Relaxed structures: P6/mmm YGa2(0001) on P63/mmc BN(0001)

1 cell of YGa2(0001) on 3 of BN(0001), with [2-1-10] along [1-100]; the film is strained by +4.1% and +4.1% in the plane and −5.7% along its normal. The learned potential PET-MAD placed the film on the substrate, for up to three pairs of terminations. DFT then relaxed up to 6 Å on each side of the interface, with the rest of the substrate held and the rest of the film rigid, and the same atoms of each slab alone.

The interface (18 B, 6 Ga, 18 N and 3 Y atoms), relaxed in r2SCAN+rVV10:
45
Lattice="0 4.3341 0 -3.7534 -2.1671 0 0 0 40.96" pbc="T T F"
B -3.737 -0.722 6.514
N -3.737 0.723 6.514
N -1.235 0.723 6.514
B -2.486 1.445 6.514
N -2.486 2.89 6.514
B -1.234 3.612 6.514
B -1.261 0.713 9.837
N -2.512 1.436 9.837
N -0.01 1.436 9.837
B -2.512 2.88 9.837
B -0.01 2.88 9.837
N -1.261 3.603 9.837
N -2.502 -1.445 13.206
B -1.251 -0.722 13.206
N -1.251 0.722 13.206
B -2.502 1.445 13.206
B 0 1.445 13.206
N 0 2.889 13.206
B -2.502 -1.445 16.441
N -1.251 -0.722 16.441
B -1.251 0.722 16.441
N -2.502 1.445 16.441
N 0 1.445 16.441
B 0 2.889 16.441
B -3.698 -0.776 19.704
N -3.698 0.668 19.705
N -1.196 0.669 19.704
B -2.447 1.391 19.705
N -2.447 2.836 19.705
B -1.196 3.558 19.704
B -1.278 0.674 22.916
N -2.528 1.396 22.938
N -0.017 1.377 22.942
B -2.511 2.84 22.947
B -0.017 2.826 22.947
N -1.256 3.565 22.942
Y -0.074 -0.025 25.326
Ga -2.561 -0.027 27.1
Ga -1.316 2.129 27.088
Y -0.061 -0.034 29.092
Ga -2.562 -0.035 30.94
Ga -1.311 2.132 30.951
Y -0.061 -0.035 32.913
Ga -2.567 -0.037 34.572
Ga -1.316 2.131 34.568

The strained slab of P6/mmm YGa2(0001) alone (6 Ga and 3 Y atoms), relaxed in r2SCAN+rVV10:
9
Lattice="0 4.3341 0 -3.7534 -2.1671 0 0 0 22.4" pbc="T T F"
Y -3.74 2.075 6.648
Ga -2.488 -0.09 8.281
Ga -1.24 2.072 8.314
Y -3.74 2.075 10.311
Ga -2.488 -0.093 12.159
Ga -1.237 2.074 12.169
Y -3.74 2.074 14.131
Ga -2.493 -0.095 15.791
Ga -1.242 2.074 15.787

The interface (18 B, 6 Ga, 18 N and 3 Y atoms), relaxed in r2SCAN+rVV10:
45
Lattice="0 4.3341 0 -3.7534 -2.1671 0 0 0 43.2" pbc="T T F"
B -3.737 -0.722 7.03
N -3.737 0.723 7.029
N -1.235 0.723 7.029
B -2.486 1.445 7.03
N -2.486 2.89 7.029
B -1.234 3.612 7.03
B -1.261 0.713 10.353
N -2.512 1.436 10.352
N -0.01 1.436 10.352
B -2.512 2.88 10.353
B -0.01 2.88 10.353
N -1.261 3.603 10.352
N -2.502 -1.445 13.721
B -1.251 -0.722 13.721
N -1.251 0.722 13.721
B -2.502 1.445 13.721
B 0 1.445 13.721
N 0 2.889 13.721
B -2.502 -1.445 16.957
N -1.251 -0.722 16.957
B -1.251 0.722 16.957
N -2.502 1.445 16.957
N 0 1.445 16.957
B 0 2.889 16.957
N -2.513 -1.405 20.234
B -1.262 -0.683 20.234
N -1.262 0.762 20.234
B -2.513 1.484 20.232
B -0.011 1.484 20.232
N -0.011 2.929 20.234
B -2.507 -1.386 23.491
N -1.255 -0.664 23.498
B -1.253 0.781 23.491
N -2.506 1.503 23.499
N -0.004 1.503 23.485
B -0.003 2.946 23.49
Ga -1.257 -0.65 26.876
Ga -2.506 1.521 26.873
Y -0.005 1.519 28.431
Ga -1.258 -0.651 30.382
Ga -2.505 1.524 30.385
Y -0.005 1.52 32.232
Ga -1.261 -0.645 34.208
Ga -2.512 1.523 34.204
Y -0.014 1.522 35.932

The strained slab of P6/mmm YGa2(0001) alone (6 Ga and 3 Y atoms), relaxed in r2SCAN+rVV10:
9
Lattice="0 4.3341 0 -3.7534 -2.1671 0 0 0 22.4" pbc="T T F"
Ga -1.262 -0.613 6.722
Ga -2.511 1.557 6.703
Y -0.011 1.555 8.287
Ga -2.51 1.56 10.25
Ga -1.263 -0.616 10.252
Y -0.011 1.554 12.105
Ga -1.266 -0.611 14.081
Ga -2.518 1.556 14.078
Y -0.02 1.555 15.806
